Relaxed structures from a DFT study of these cases:
- RuO4 adsorbed on amorphous SiO2 with 4.1 Si-CH3 per nm²
- the reaction C-H* + RuO4 → C-(RuO4·H)* on amorphous SiO2 with 4.1 Si-CH3 per nm²
- the reaction RuO4 → RuO4* (with its Ru=O added across a bond of the surface's Si, which opens) on amorphous SiO2 with 4.1 Si-CH3 per nm²
- the reaction RuO4 → RuO4 (which only trades O with the surface, and is left with no bond to it) on amorphous SiO2 with 4.1 Si-CH3 per nm²

They can include metastable forms and reference structures, such as a clean host or a free molecule. Learned potentials proposed many of the starting structures, and made any amorphous part.

A slab (C6H24O54Si29), relaxed in r2SCAN+rVV10 with the first 34 atoms held:
113
Lattice="12.0481 0 0 -0.1842 12.0409 0 0 0 27.5" pbc="T T F"
H 6.495 8.504 6
H 1.397 2.37 6.221
H 5.891 4.253 6.189
H 11.44 11.547 6.235
O 0.269 11.591 6.618
O 0.771 2.226 6.933
O 8.161 3.645 7.092
H 10.633 4.226 7.212
Si 6.606 3.958 7.436
Si 6.571 8.685 7.449
Si 0.771 0.764 7.654
O 7.192 10.182 7.743
H 2.94 4.14 7.884
Si 9.444 3.98 8.027
O 5.941 2.668 8.148
O 7.549 7.546 8.092
O 5.076 8.57 8.086
O 2.237 0.405 8.21
O 6.488 5.182 8.481
O 9.145 0.083 8.704
O 11.695 0.874 8.784
O 9.067 5.368 8.81
O 3.884 10.753 8.875
O 9.703 2.679 8.951
Si 7.654 6.183 8.968
Si 7.948 10.878 9
Si 3.326 0.06 9.347
Si 10.2 1.178 9.301
Si 4.285 9.267 9.312
O 8.806 9.659 9.647
O 2.968 8.441 9.835
O 6.863 11.426 10.101
O 5.329 9.28 10.562
O 2.308 11.819 10.685
Si 2.997 4.306 9.335
O 2.989 5.9 9.479
O 4.468 1.165 9.659
Si 5.356 2.518 9.666
O 4.367 3.745 9.985
O 1.78 3.63 10.172
O 7.33 6.454 10.527
Si 2.849 7.031 10.594
O 6.513 2.622 10.814
O 10.333 1.086 10.901
Si 9.224 9.486 11.204
O 1.421 6.818 11.339
O 10.702 10.049 11.44
O 11.709 3.271 11.581
O 4.147 7.029 11.581
Si 1.28 3.34 11.688
O 9.044 7.974 11.715
Si 7.104 11.454 11.711
O 9.017 3.141 11.821
Si 10.44 2.333 11.932
Si 4.982 8.397 11.915
Si 7.571 2.406 12.025
Si 7.706 7.088 11.963
Si 2.027 0.32 12.131
O 7.923 0.839 12.066
O 8.204 10.355 12.093
O 1.975 1.955 12.215
O 0.339 11.859 12.356
O 6.424 7.959 12.512
O 1.653 4.596 12.683
Si 11.458 10.612 12.75
O 5.884 11.219 12.744
Si 1.169 6.158 12.806
O 3.97 9.249 12.847
O 8.065 5.991 13.071
O 0.337 9.364 13.193
O 2.795 11.663 13.247
O 10.737 1.773 13.406
O 11.719 6.208 13.44
O 7.052 2.722 13.536
O 1.952 7.203 13.798
Si 3.385 10.307 13.932
O 10.415 11.197 13.866
H 10.398 4.317 14.174
H 8.919 3.45 14.29
Si 1.165 8.553 14.324
Si 5.998 11.186 14.405
Si 10.321 0.656 14.504
Si 8.57 5.844 14.625
H 7.116 9.071 14.693
H 8.319 10.347 14.709
O 8.761 0.973 14.85
C 9.477 4.243 14.753
O 6.212 0.667 14.93
Si 7.348 1.807 14.893
O 2.269 9.584 14.865
O 4.568 10.655 14.946
Si 11.323 6.653 15
O 9.73 6.96 14.999
C 7.319 10.085 15.041
O 0.061 8.045 15.386
H 6.303 5.423 15.463
H 6.731 7.126 15.595
C 7.109 6.11 15.723
H 0.355 0.689 15.79
H 9.736 3.963 15.772
H -0.023 4.402 15.822
C 11.344 0.827 16.02
H 7.292 10.084 16.133
C 11.949 5.41 16.225
H 11.22 1.813 16.471
C 7.12 2.745 16.457
H 6.097 3.125 16.496
H 0.897 5.724 16.542
H 7.8 3.571 16.633
H 11.066 0.076 16.761
H 7.352 5.978 16.778
H 11.321 5.374 17.118
H 7.229 2.029 17.275

A slab (C6H24O58RuSi29), relaxed in r2SCAN+rVV10 with the first 34 atoms held:
118
Lattice="12.0481 0 0 -0.1842 12.0409 0 0 0 27.5" pbc="T T F"
H 6.495 8.504 6
H 1.397 2.37 6.221
H 5.891 4.253 6.189
H 11.44 11.547 6.236
O 0.269 11.59 6.618
O 0.771 2.226 6.933
O 8.161 3.645 7.092
H 10.634 4.226 7.212
Si 6.606 3.958 7.436
Si 6.571 8.685 7.449
Si 0.771 0.764 7.654
O 7.192 10.182 7.744
H 2.94 4.14 7.884
Si 9.444 3.98 8.027
O 5.941 2.668 8.148
O 7.549 7.546 8.092
O 5.076 8.57 8.086
O 2.237 0.405 8.21
O 6.488 5.182 8.481
O 9.145 0.083 8.704
O 11.695 0.874 8.784
O 9.067 5.368 8.81
O 3.884 10.753 8.875
O 9.703 2.679 8.951
Si 7.654 6.183 8.968
Si 7.948 10.878 9.001
Si 3.326 0.06 9.347
Si 10.2 1.178 9.301
Si 4.285 9.267 9.312
O 8.806 9.659 9.647
O 2.968 8.441 9.835
O 6.863 11.426 10.101
O 5.329 9.28 10.562
O 2.308 11.819 10.685
Si 2.997 4.307 9.335
O 2.995 5.901 9.482
O 4.469 1.164 9.66
Si 5.356 2.518 9.667
O 4.364 3.743 9.986
O 1.775 3.637 10.169
O 7.326 6.454 10.528
Si 2.852 7.032 10.596
O 6.512 2.624 10.816
O 10.332 1.083 10.9
Si 9.218 9.478 11.205
O 1.424 6.821 11.34
O 10.703 10.026 11.441
O 11.706 3.273 11.583
O 4.143 7.034 11.591
Si 1.277 3.345 11.685
O 9.033 7.969 11.72
Si 7.105 11.456 11.711
O 9.019 3.14 11.816
Si 10.441 2.33 11.931
Si 4.977 8.405 11.92
Si 7.573 2.408 12.025
Si 7.693 7.085 11.967
Si 2.01 0.326 12.122
O 7.924 0.84 12.063
O 8.204 10.356 12.094
O 1.97 1.96 12.209
O 0.318 11.87 12.326
O 6.418 7.965 12.516
O 1.655 4.599 12.682
Si 11.462 10.61 12.739
O 5.883 11.225 12.743
Si 1.172 6.161 12.806
O 3.957 9.27 12.834
O 8.042 5.984 13.076
O 0.375 9.385 13.179
O 2.758 11.668 13.252
O 10.738 1.762 13.401
O 11.719 6.215 13.427
O 7.064 2.725 13.539
O 1.952 7.203 13.806
Si 3.369 10.319 13.923
O 10.423 11.184 13.862
H 10.428 4.31 14.126
H 8.957 3.427 14.261
Si 1.164 8.556 14.323
Si 5.987 11.2 14.404
Si 10.326 0.643 14.5
Si 8.587 5.815 14.614
C 9.515 4.226 14.715
H 7.044 9.061 14.733
H 8.289 10.303 14.715
O 8.764 0.953 14.842
O 6.215 0.679 14.928
Si 7.363 1.807 14.893
O 2.278 9.576 14.881
O 4.545 10.696 14.935
Si 11.321 6.656 14.988
O 9.728 6.951 14.98
C 7.282 10.076 15.056
O 0.037 8.062 15.364
H 6.309 5.469 15.499
O 4.615 7.815 15.47
H 9.787 3.948 15.731
H 6.894 7.119 15.727
H 0.364 0.694 15.777
H -0.019 4.409 15.807
C 7.179 6.066 15.776
C 11.352 0.816 16.014
H 7.261 10.105 16.149
C 11.954 5.417 16.211
H 11.217 1.796 16.475
C 7.164 2.741 16.462
H 6.172 3.195 16.493
H 0.9 5.736 16.526
H 11.088 0.055 16.75
H 7.901 3.511 16.66
H 7.45 5.841 16.808
H 11.328 5.382 17.106
Ru 4.081 7.926 17.063
O 2.47 7.439 17.163
H 7.209 2.007 17.271
O 4.253 9.501 17.619
O 5.032 6.904 18.006

A slab (C6H24O54Si29), relaxed in r2SCAN+rVV10 with the first 34 atoms held:
113
Lattice="12.0481 0 0 -0.1842 12.0409 0 0 0 27.5" pbc="T T F"
H 6.495 8.504 6
H 1.397 2.37 6.221
H 5.891 4.253 6.189
H 11.44 11.547 6.235
O 0.269 11.591 6.618
O 0.771 2.226 6.933
O 8.161 3.645 7.092
H 10.633 4.226 7.212
Si 6.606 3.958 7.436
Si 6.571 8.685 7.449
Si 0.771 0.764 7.654
O 7.192 10.182 7.743
H 2.94 4.14 7.884
Si 9.444 3.98 8.027
O 5.941 2.668 8.148
O 7.549 7.546 8.092
O 5.076 8.57 8.086
O 2.237 0.405 8.21
O 6.488 5.182 8.481
O 9.145 0.083 8.704
O 11.695 0.874 8.784
O 9.067 5.368 8.81
O 3.884 10.753 8.875
O 9.703 2.679 8.951
Si 7.654 6.183 8.968
Si 7.948 10.878 9
Si 3.326 0.06 9.347
Si 10.2 1.178 9.301
Si 4.285 9.267 9.312
O 8.806 9.659 9.647
O 2.968 8.441 9.835
O 6.863 11.426 10.101
O 5.329 9.28 10.562
O 2.308 11.819 10.685
Si 2.997 4.306 9.335
O 2.989 5.9 9.48
O 4.468 1.165 9.659
Si 5.356 2.518 9.666
O 4.366 3.745 9.985
O 1.779 3.63 10.172
O 7.33 6.456 10.527
Si 2.85 7.031 10.595
O 6.513 2.623 10.813
O 10.332 1.086 10.901
Si 9.224 9.486 11.203
O 1.422 6.819 11.339
O 10.703 10.05 11.439
O 11.709 3.27 11.582
O 4.147 7.029 11.584
Si 1.279 3.34 11.688
O 9.045 7.975 11.715
Si 7.104 11.455 11.711
O 9.016 3.142 11.819
Si 10.439 2.334 11.932
Si 4.982 8.398 11.916
Si 7.57 2.407 12.025
Si 7.706 7.089 11.962
Si 2.027 0.321 12.131
O 7.922 0.839 12.066
O 8.204 10.356 12.093
O 1.976 1.956 12.215
O 0.339 11.861 12.357
O 6.425 7.96 12.512
O 1.651 4.597 12.683
Si 11.458 10.614 12.75
O 5.884 11.217 12.743
Si 1.167 6.159 12.806
O 3.969 9.248 12.847
O 8.067 5.99 13.068
O 0.336 9.365 13.193
O 2.795 11.664 13.248
O 10.733 1.774 13.406
O 11.716 6.209 13.439
O 7.051 2.724 13.536
O 1.95 7.204 13.799
Si 3.383 10.307 13.931
O 10.415 11.198 13.865
H 10.398 4.318 14.178
H 8.92 3.447 14.292
Si 1.163 8.554 14.325
Si 5.996 11.187 14.404
Si 10.318 0.657 14.504
Si 8.567 5.843 14.623
H 7.114 9.072 14.705
H 8.318 10.346 14.71
C 9.475 4.242 14.755
O 6.209 0.668 14.926
O 8.758 0.972 14.851
Si 7.345 1.808 14.892
O 2.269 9.583 14.865
O 4.568 10.654 14.945
Si 11.321 6.653 15
O 9.727 6.957 15.001
C 7.318 10.088 15.044
H 6.281 5.45 15.419
O 0.057 8.046 15.386
H 6.745 7.139 15.602
C 7.099 6.112 15.711
H 0.356 0.722 15.781
H 9.732 3.965 15.775
H -0.045 4.398 15.83
C 11.344 0.829 16.019
H 7.292 10.096 16.136
C 11.955 5.412 16.222
H 11.196 1.804 16.489
C 7.116 2.748 16.455
H 6.098 3.14 16.486
H 0.916 5.713 16.51
H 7.804 3.566 16.633
H 11.089 0.058 16.749
H 7.321 5.948 16.767
H 11.349 5.4 17.131
H 7.212 2.032 17.274

A slab (C6H24O58RuSi29), relaxed in r2SCAN+rVV10 with the first 34 atoms held:
118
Lattice="12.0481 0 0 -0.1842 12.0409 0 0 0 27.5" pbc="T T F"
H 6.495 8.504 6
H 1.397 2.37 6.221
H 5.891 4.253 6.189
H 11.44 11.547 6.236
O 0.269 11.59 6.618
O 0.771 2.226 6.933
O 8.161 3.645 7.092
H 10.634 4.226 7.212
Si 6.606 3.958 7.436
Si 6.571 8.685 7.449
Si 0.771 0.764 7.654
O 7.192 10.182 7.744
H 2.94 4.14 7.884
Si 9.444 3.98 8.027
O 5.941 2.668 8.148
O 7.549 7.546 8.092
O 5.076 8.57 8.086
O 2.237 0.405 8.21
O 6.488 5.182 8.481
O 9.145 0.083 8.704
O 11.695 0.874 8.784
O 9.067 5.368 8.81
O 3.884 10.753 8.875
O 9.703 2.679 8.951
Si 7.654 6.183 8.968
Si 7.948 10.878 9.001
Si 3.326 0.06 9.347
Si 10.2 1.178 9.301
Si 4.285 9.267 9.312
O 8.806 9.659 9.647
O 2.968 8.441 9.835
O 6.863 11.426 10.101
O 5.329 9.28 10.562
O 2.308 11.819 10.685
Si 2.984 4.306 9.335
O 2.972 5.9 9.477
O 4.469 1.164 9.659
Si 5.349 2.522 9.663
O 4.355 3.745 9.984
O 1.764 3.633 10.17
O 7.336 6.459 10.528
Si 2.848 7.03 10.594
O 6.515 2.635 10.801
O 10.332 1.09 10.904
Si 9.232 9.492 11.203
O 1.426 6.831 11.351
O 10.713 10.054 11.439
O 11.713 3.267 11.613
O 4.157 7.017 11.568
Si 1.288 3.341 11.696
O 9.045 7.984 11.72
Si 7.104 11.453 11.709
O 9.015 3.14 11.834
Si 10.439 2.334 11.94
Si 4.979 8.391 11.91
Si 7.56 2.416 12.019
Si 7.707 7.094 11.965
Si 2.039 0.323 12.136
O 7.903 0.846 12.068
O 8.223 10.375 12.092
O 1.99 1.954 12.194
O 0.351 11.86 12.376
O 6.423 7.963 12.514
O 1.67 4.604 12.675
O 5.888 11.188 12.735
Si 1.181 6.16 12.816
O 3.94 9.231 12.824
Si 11.468 10.611 12.753
O 8.07 5.997 13.073
O 0.331 9.357 13.205
O 2.817 11.662 13.243
O 10.72 1.758 13.419
O 7.016 2.74 13.519
O 11.731 6.202 13.455
O 1.96 7.21 13.809
Si 3.391 10.296 13.918
O 10.411 11.189 13.868
H 10.384 4.297 14.197
H 8.893 3.443 14.321
Si 1.164 8.551 14.336
Si 5.998 11.172 14.397
Si 10.239 0.634 14.472
Si 8.568 5.849 14.629
H 8.337 10.347 14.697
O 8.691 0.971 14.819
C 9.458 4.238 14.771
H 7.125 9.083 14.756
O 6.151 0.665 14.89
Si 7.275 1.814 14.87
O 2.263 9.599 14.87
O 4.594 10.58 14.928
Si 11.331 6.645 15.014
O 9.737 6.954 15.005
C 7.341 10.11 15.056
O 1.962 2.596 15.188
O 0.066 8.039 15.402
H 6.293 5.447 15.454
H 6.737 7.143 15.604
C 7.106 6.123 15.723
H 9.709 3.976 15.798
H -0.055 4.388 15.832
O 0.4 0.356 16.119
C 11.099 0.813 16.124
H 7.33 10.154 16.148
C 11.952 5.398 16.235
H 2.143 11.383 16.344
H 11.031 1.865 16.436
C 7.053 2.741 16.439
O 2.854 0.14 16.532
Ru 1.714 1.619 16.532
H 6.038 3.145 16.467
H 0.92 5.681 16.52
H 7.748 3.552 16.627
H 7.344 5.979 16.778
H 10.554 0.232 16.88
H 11.351 5.386 17.146
H 7.132 2.019 17.255
O 1.491 2.163 18.106

A slab (C6H24O58RuSi29), relaxed in r2SCAN+rVV10 with the first 34 atoms held:
118
Lattice="12.0481 0 0 -0.1842 12.0409 0 0 0 27.5" pbc="T T F"
H 6.495 8.504 6
H 1.397 2.37 6.221
H 5.891 4.253 6.189
H 11.44 11.547 6.236
O 0.269 11.59 6.618
O 0.771 2.226 6.933
O 8.161 3.645 7.092
H 10.634 4.226 7.212
Si 6.606 3.958 7.436
Si 6.571 8.685 7.449
Si 0.771 0.764 7.654
O 7.192 10.182 7.744
H 2.94 4.14 7.884
Si 9.444 3.98 8.027
O 5.941 2.668 8.148
O 7.549 7.546 8.092
O 5.076 8.57 8.086
O 2.237 0.405 8.21
O 6.488 5.182 8.481
O 9.145 0.083 8.704
O 11.695 0.874 8.784
O 9.067 5.368 8.81
O 3.884 10.753 8.875
O 9.703 2.679 8.951
Si 7.654 6.183 8.968
Si 7.948 10.878 9
Si 3.326 0.06 9.346
Si 10.2 1.178 9.301
Si 4.285 9.267 9.312
O 8.806 9.659 9.647
O 2.968 8.441 9.835
O 6.863 11.426 10.101
O 5.329 9.28 10.562
O 2.308 11.819 10.685
Si 2.997 4.313 9.333
O 3.011 5.907 9.475
O 4.472 1.161 9.659
Si 5.355 2.518 9.668
O 4.356 3.737 9.989
O 1.762 3.662 10.164
O 7.331 6.457 10.528
Si 2.856 7.031 10.595
O 6.512 2.631 10.815
O 10.339 1.09 10.901
Si 9.221 9.486 11.204
O 1.426 6.805 11.333
O 10.703 10.044 11.434
O 11.702 3.286 11.594
O 4.144 7.037 11.593
Si 1.272 3.352 11.677
O 9.04 7.977 11.719
Si 7.104 11.46 11.711
O 9.022 3.144 11.818
Si 10.442 2.333 11.939
Si 4.981 8.406 11.921
Si 7.574 2.415 12.024
Si 7.702 7.089 11.966
Si 2.017 0.324 12.122
O 7.921 0.846 12.061
O 8.204 10.361 12.093
O 1.962 1.957 12.17
O 0.334 11.858 12.351
O 6.423 7.963 12.516
O 1.672 4.594 12.689
Si 11.457 10.607 12.744
O 5.883 11.229 12.743
Si 1.18 6.16 12.808
O 3.971 9.269 12.847
O 8.064 5.992 13.074
O 0.343 9.361 13.181
O 2.786 11.69 13.254
O 10.738 1.762 13.41
O 11.731 6.204 13.441
O 7.074 2.739 13.539
O 1.962 7.212 13.792
O 4.12 2.717 13.85
Si 3.379 10.325 13.93
O 10.412 11.185 13.859
H 10.414 4.322 14.153
H 8.95 3.432 14.303
Si 1.168 8.558 14.319
Si 5.99 11.208 14.405
Si 10.319 0.642 14.505
Si 8.579 5.835 14.623
C 9.501 4.242 14.745
H 7.068 9.083 14.741
H 8.301 10.333 14.689
O 8.755 0.959 14.838
O 6.205 0.694 14.919
Si 7.359 1.816 14.889
O 2.266 9.596 14.86
O 4.557 10.687 14.946
O 1.617 2.548 14.986
Si 11.333 6.652 15.001
O 9.739 6.952 14.999
C 7.303 10.103 15.051
Ru 3.234 2.937 15.26
H 6.286 5.468 15.424
O 0.063 8.05 15.379
C 7.124 6.096 15.731
H 6.796 7.135 15.668
H 9.78 3.981 15.764
H -0.032 4.401 15.84
O 3.359 4.542 15.761
H 0.298 0.513 15.877
C 11.301 0.773 16.051
H 7.299 10.139 16.143
C -0.068 5.419 16.224
H 11.267 1.784 16.462
O 3.848 1.931 16.46
C 7.165 2.749 16.464
H 6.232 3.314 16.466
H 0.948 5.72 16.489
H 7.971 3.43 16.713
H 10.903 0.085 16.8
H 7.351 5.884 16.777
H 11.391 5.42 17.145
H 7.083 2.001 17.257

A slab (C6H24O54Si29), relaxed in r2SCAN+rVV10 with the first 34 atoms held:
113
Lattice="12.0481 0 0 -0.1842 12.0409 0 0 0 27.5" pbc="T T F"
H 6.495 8.504 6
H 1.397 2.37 6.221
H 5.891 4.253 6.189
H 11.44 11.547 6.236
O 0.269 11.59 6.618
O 0.771 2.226 6.933
O 8.161 3.645 7.092
H 10.634 4.226 7.212
Si 6.606 3.958 7.436
Si 6.571 8.685 7.449
Si 0.771 0.764 7.654
O 7.192 10.182 7.744
H 2.94 4.14 7.884
Si 9.444 3.98 8.027
O 5.941 2.668 8.148
O 7.549 7.546 8.092
O 5.076 8.57 8.086
O 2.237 0.405 8.21
O 6.488 5.182 8.481
O 9.145 0.083 8.704
O 11.695 0.874 8.784
O 9.067 5.368 8.81
O 3.884 10.753 8.875
O 9.703 2.679 8.951
Si 7.654 6.183 8.968
Si 7.948 10.878 9
Si 3.326 0.06 9.346
Si 10.2 1.178 9.301
Si 4.285 9.267 9.312
O 8.806 9.659 9.647
O 2.968 8.441 9.835
O 6.863 11.426 10.101
O 5.329 9.28 10.562
O 2.308 11.819 10.685
Si 2.997 4.306 9.335
O 2.989 5.9 9.48
O 4.468 1.165 9.659
Si 5.356 2.518 9.666
O 4.366 3.745 9.985
O 1.778 3.63 10.171
O 7.332 6.455 10.528
Si 2.85 7.031 10.595
O 6.513 2.623 10.813
O 10.333 1.086 10.901
Si 9.224 9.486 11.203
O 1.422 6.818 11.339
O 10.703 10.049 11.439
O 11.709 3.271 11.581
O 4.147 7.029 11.584
Si 1.279 3.34 11.687
O 9.045 7.974 11.716
Si 7.104 11.454 11.711
O 9.016 3.141 11.82
Si 10.439 2.334 11.932
Si 4.982 8.399 11.916
Si 7.57 2.406 12.025
Si 7.705 7.089 11.964
Si 2.027 0.32 12.131
O 7.922 0.839 12.065
O 8.205 10.356 12.093
O 1.976 1.956 12.214
O 0.339 11.86 12.356
O 6.425 7.963 12.511
O 1.653 4.597 12.682
Si 11.458 10.613 12.75
O 5.884 11.216 12.742
Si 1.169 6.159 12.806
O 3.968 9.25 12.846
O 8.061 5.995 13.075
O 0.336 9.364 13.194
O 2.795 11.664 13.248
O 10.735 1.774 13.406
O 11.718 6.209 13.439
O 7.05 2.722 13.535
O 1.951 7.204 13.799
Si 3.383 10.307 13.932
O 10.415 11.198 13.865
H 10.393 4.317 14.169
H 8.914 3.45 14.294
Si 1.163 8.553 14.325
Si 5.997 11.185 14.403
Si 10.319 0.657 14.504
Si 8.568 5.845 14.628
H 7.119 9.072 14.69
H 8.32 10.35 14.722
O 8.758 0.972 14.849
C 9.475 4.244 14.752
O 6.209 0.666 14.925
Si 7.345 1.806 14.891
O 2.269 9.583 14.866
O 4.568 10.654 14.945
Si 11.323 6.652 15
O 9.73 6.959 15.002
C 7.317 10.085 15.043
H 6.267 5.505 15.41
O 0.06 8.044 15.387
C 7.113 6.114 15.733
H 6.805 7.161 15.686
H 0.355 0.724 15.783
H 9.737 3.966 15.771
H -0.051 4.395 15.831
C 11.342 0.831 16.02
H 7.279 10.082 16.135
C 11.957 5.41 16.221
H 6.128 3.218 16.444
H 11.194 1.806 16.487
C 7.113 2.747 16.452
H 0.921 5.706 16.504
H 7.853 3.509 16.672
H 11.087 0.062 16.751
H 7.335 5.884 16.776
H 11.355 5.403 17.133
H 7.116 2.015 17.263

A slab (C6H24O58RuSi29), relaxed in r2SCAN+rVV10 with the first 34 atoms held:
118
Lattice="12.0481 0 0 -0.1842 12.0409 0 0 0 27.5" pbc="T T F"
H 6.495 8.504 6
H 1.397 2.37 6.221
H 5.891 4.253 6.189
H 11.44 11.547 6.236
O 0.269 11.59 6.618
O 0.771 2.226 6.933
O 8.161 3.645 7.092
H 10.634 4.226 7.212
Si 6.606 3.958 7.436
Si 6.571 8.685 7.449
Si 0.771 0.764 7.654
O 7.192 10.182 7.744
H 2.94 4.14 7.884
Si 9.444 3.98 8.027
O 5.941 2.668 8.148
O 7.549 7.546 8.092
O 5.076 8.57 8.086
O 2.237 0.405 8.21
O 6.488 5.182 8.481
O 9.145 0.083 8.704
O 11.695 0.874 8.784
O 9.067 5.368 8.81
O 3.884 10.753 8.875
O 9.703 2.679 8.951
Si 7.654 6.183 8.968
Si 7.948 10.878 9
Si 3.326 0.06 9.346
Si 10.2 1.178 9.301
Si 4.285 9.267 9.312
O 8.806 9.659 9.647
O 2.968 8.441 9.835
O 6.863 11.426 10.101
O 5.329 9.28 10.562
O 2.308 11.819 10.685
Si 3.001 4.305 9.334
O 3.007 5.898 9.485
O 4.469 1.163 9.656
Si 5.358 2.513 9.666
O 4.365 3.738 9.994
O 1.775 3.631 10.159
O 7.335 6.445 10.534
Si 2.847 7.033 10.594
O 6.51 2.611 10.817
O 10.342 1.092 10.901
Si 9.23 9.483 11.2
O 1.407 6.815 11.313
O 10.705 10.055 11.438
O 11.7 3.279 11.571
O 4.135 7.037 11.598
Si 1.269 3.34 11.672
O 9.053 7.969 11.7
Si 7.111 11.444 11.713
O 9.01 3.143 11.824
Si 10.436 2.339 11.934
Si 4.973 8.412 11.922
O 7.955 0.823 12.041
Si 7.577 2.383 12.021
Si 7.702 7.105 11.963
Si 2.028 0.323 12.132
O 8.203 10.339 12.093
O 1.972 1.962 12.206
O 0.343 11.857 12.362
O 6.421 7.976 12.501
O 1.645 4.601 12.663
Si 1.152 6.163 12.783
O 3.947 9.286 12.811
Si 11.453 10.616 12.755
O 5.9 11.224 12.757
H 4.71 3.927 13.017
O 8.054 6.046 13.112
O 0.313 9.356 13.207
O 2.799 11.688 13.255
O 10.734 1.794 13.413
O 11.714 6.201 13.433
O 7.033 2.667 13.522
H 3.833 5.357 13.611
O 1.953 7.204 13.766
C 4.468 4.521 13.902
Si 3.385 10.32 13.929
O 10.407 11.212 13.859
H 10.306 4.311 14.248
H 8.769 3.543 14.315
Si 1.173 8.552 14.32
O 5.698 5.003 14.42
Si 6.009 11.165 14.422
Si 10.32 0.669 14.509
H 3.953 3.892 14.636
Si 8.571 5.925 14.649
H 8.315 10.275 14.693
C 9.373 4.281 14.812
H 7.077 9.025 14.799
O 8.764 0.986 14.861
Si 7.338 1.801 14.908
O 2.266 9.594 14.851
O 4.567 10.657 14.943
O 6.228 0.64 14.965
Si 11.342 6.645 15.001
O 9.763 6.999 14.981
C 7.319 10.055 15.067
O 4.834 7.62 15.17
O 0.102 8.018 15.4
O 7.417 6.334 15.743
H 0.367 0.716 15.772
H 9.591 3.974 15.832
H 11.937 4.36 15.816
Ru 5.526 6.228 15.8
C 11.357 0.832 16.016
C 11.941 5.375 16.207
H 7.327 10.122 16.158
C 7.074 2.777 16.443
H 11.22 1.806 16.489
H 7.51 3.769 16.48
H 0.92 5.631 16.478
H 5.997 2.879 16.59
H 11.1 0.062 16.747
O 4.979 5.369 17.132
H 11.352 5.391 17.127
H 7.458 2.199 17.288
